Relaxed structures from a DFT study of V on Cu's site in Cu (Fm-3m)

They can include metastable forms and reference structures, such as a clean host or a free molecule. Learned potentials proposed many of the starting structures, and made any amorphous part.

A periodic cell (Cu215V, net moment 2.7 μB), relaxed in r2SCAN:
216
Lattice="0 10.7276 10.7276 10.7276 0 10.7276 10.7276 10.7276 0" pbc="T T T"
V 0 0 0
Cu 1.812 1.812 0
Cu 3.587 3.587 0
Cu 5.364 5.364 0
Cu 7.14 7.14 0
Cu 8.916 8.916 0
Cu 1.812 0 1.812
Cu 0 1.812 1.812
Cu 3.583 1.794 1.794
Cu 1.794 3.583 1.794
Cu 5.366 3.577 1.789
Cu 3.577 5.366 1.789
Cu 7.15 5.362 1.789
Cu 8.934 7.144 1.794
Cu 5.362 7.15 1.789
Cu 7.144 8.934 1.794
Cu 10.728 8.916 1.812
Cu 8.916 10.728 1.812
Cu 3.587 0 3.587
Cu 1.794 1.794 3.583
Cu 5.366 1.789 3.577
Cu 0 3.587 3.587
Cu 3.579 3.579 3.579
Cu 7.152 3.576 3.576
Cu 1.789 5.366 3.577
Cu 5.364 5.364 3.577
Cu 8.938 5.362 3.577
Cu 7.149 7.149 3.579
Cu 10.728 7.14 3.587
Cu 3.576 7.152 3.576
Cu 5.362 8.938 3.577
Cu 8.934 8.934 3.583
Cu 7.14 10.728 3.587
Cu 10.728 10.728 3.568
Cu 5.364 0 5.364
Cu 3.577 1.789 5.366
Cu 7.15 1.789 5.362
Cu 1.789 3.577 5.366
Cu 5.364 3.577 5.364
Cu 8.938 3.577 5.362
Cu 0 5.364 5.364
Cu 3.577 5.364 5.364
Cu 7.151 5.364 5.364
Cu 10.728 5.364 5.364
Cu 1.789 7.15 5.362
Cu 5.364 7.151 5.364
Cu 8.938 7.15 5.366
Cu 12.517 7.15 5.366
Cu 3.577 8.938 5.362
Cu 7.15 8.938 5.366
Cu 10.728 8.94 5.362
Cu 14.305 8.938 5.366
Cu 5.364 10.728 5.364
Cu 8.94 10.728 5.362
Cu 12.515 10.728 5.362
Cu 7.15 12.517 5.366
Cu 10.728 12.515 5.362
Cu 8.938 14.305 5.366
Cu 7.14 0 7.14
Cu 8.934 1.794 7.144
Cu 7.149 3.579 7.149
Cu 10.728 3.587 7.14
Cu 0 7.14 7.14
Cu 3.579 7.149 7.149
Cu 1.794 8.934 7.144
Cu 3.587 10.728 7.14
Cu 5.362 1.789 7.15
Cu 3.576 3.576 7.152
Cu 1.789 5.362 7.15
Cu 5.364 5.364 7.151
Cu 8.938 5.366 7.15
Cu 12.517 5.366 7.15
Cu 7.152 7.152 7.152
Cu 10.728 7.152 7.152
Cu 14.303 7.152 7.152
Cu 5.366 8.938 7.15
Cu 8.94 8.94 7.152
Cu 12.515 8.94 7.152
Cu 16.089 8.938 7.15
Cu 7.152 10.728 7.152
Cu 10.728 10.728 7.15
Cu 14.303 10.728 7.152
Cu 5.366 12.517 7.15
Cu 8.94 12.515 7.152
Cu 12.515 12.515 7.152
Cu 7.152 14.303 7.152
Cu 10.728 14.303 7.152
Cu 8.938 16.089 7.15
Cu 8.916 0 8.916
Cu 7.144 1.794 8.934
Cu 10.728 1.812 8.916
Cu 5.362 3.577 8.938
Cu 8.934 3.583 8.934
Cu 3.577 5.362 8.938
Cu 7.15 5.366 8.938
Cu 10.728 5.362 8.94
Cu 14.305 5.366 8.938
Cu 1.794 7.144 8.934
Cu 5.366 7.15 8.938
Cu 8.94 7.152 8.94
Cu 12.515 7.152 8.94
Cu 16.089 7.15 8.938
Cu 0 8.916 8.916
Cu 3.583 8.934 8.934
Cu 7.152 8.94 8.94
Cu 10.728 8.94 8.94
Cu 14.303 8.94 8.94
Cu 1.812 10.728 8.916
Cu 5.362 10.728 8.94
Cu 8.94 10.728 8.94
Cu 12.515 10.728 8.94
Cu 16.093 10.728 8.94
Cu 7.152 12.515 8.94
Cu 10.728 12.515 8.94
Cu 14.303 12.515 8.94
Cu 5.366 14.305 8.938
Cu 8.94 14.303 8.94
Cu 12.515 14.303 8.94
Cu 7.15 16.089 8.938
Cu 10.728 16.093 8.94
Cu 8.916 1.812 10.728
Cu 7.14 3.587 10.728
Cu 10.728 3.568 10.728
Cu 5.364 5.364 10.728
Cu 8.94 5.362 10.728
Cu 12.515 5.362 10.728
Cu 3.587 7.14 10.728
Cu 7.152 7.152 10.728
Cu 10.728 7.15 10.728
Cu 14.303 7.152 10.728
Cu 1.812 8.916 10.728
Cu 5.362 8.94 10.728
Cu 8.94 8.94 10.728
Cu 12.515 8.94 10.728
Cu 16.093 8.94 10.728
Cu 3.568 10.728 10.728
Cu 7.15 10.728 10.728
Cu 10.728 10.728 10.728
Cu 14.305 10.728 10.728
Cu 17.887 10.728 10.728
Cu 5.362 12.515 10.728
Cu 8.94 12.515 10.728
Cu 12.515 12.515 10.728
Cu 16.093 12.515 10.728
Cu 7.152 14.303 10.728
Cu 10.728 14.305 10.728
Cu 14.303 14.303 10.728
Cu 8.94 16.093 10.728
Cu 12.515 16.093 10.728
Cu 10.728 17.887 10.728
Cu 7.15 5.366 12.517
Cu 10.728 5.362 12.515
Cu 5.366 7.15 12.517
Cu 8.94 7.152 12.515
Cu 12.515 7.152 12.515
Cu 7.152 8.94 12.515
Cu 10.728 8.94 12.515
Cu 14.303 8.94 12.515
Cu 5.362 10.728 12.515
Cu 8.94 10.728 12.515
Cu 12.515 10.728 12.515
Cu 16.093 10.728 12.515
Cu 7.152 12.515 12.515
Cu 10.728 12.515 12.515
Cu 14.303 12.515 12.515
Cu 17.872 12.521 12.521
Cu 8.94 14.303 12.515
Cu 12.515 14.303 12.515
Cu 16.089 14.305 12.517
Cu 19.662 14.311 12.521
Cu 10.728 16.093 12.515
Cu 14.305 16.089 12.517
Cu 12.521 17.872 12.521
Cu 14.311 19.662 12.521
Cu 8.938 5.366 14.305
Cu 7.152 7.152 14.303
Cu 10.728 7.152 14.303
Cu 5.366 8.938 14.305
Cu 8.94 8.94 14.303
Cu 12.515 8.94 14.303
Cu 7.152 10.728 14.303
Cu 10.728 10.728 14.305
Cu 14.303 10.728 14.303
Cu 8.94 12.515 14.303
Cu 12.515 12.515 14.303
Cu 16.089 12.517 14.305
Cu 19.662 12.521 14.311
Cu 10.728 14.303 14.303
Cu 14.303 14.303 14.303
Cu 17.876 14.306 14.306
Cu 12.517 16.089 14.305
Cu 16.091 16.091 14.304
Cu 14.306 17.876 14.306
Cu 12.521 19.662 14.311
Cu 8.938 7.15 16.089
Cu 7.15 8.938 16.089
Cu 10.728 8.94 16.093
Cu 8.94 10.728 16.093
Cu 12.515 10.728 16.093
Cu 10.728 12.515 16.093
Cu 14.305 12.517 16.089
Cu 12.517 14.305 16.089
Cu 16.091 14.304 16.091
Cu 14.304 16.091 16.091
Cu 17.878 16.091 16.091
Cu 16.091 17.878 16.091
Cu 10.728 10.728 17.887
Cu 12.521 12.521 17.872
Cu 14.306 14.306 17.876
Cu 16.091 16.091 17.878
Cu 17.876 17.876 17.876
Cu 19.662 19.662 17.872
Cu 14.311 12.521 19.662
Cu 12.521 14.311 19.662
Cu 19.662 17.872 19.662
Cu 17.872 19.662 19.662
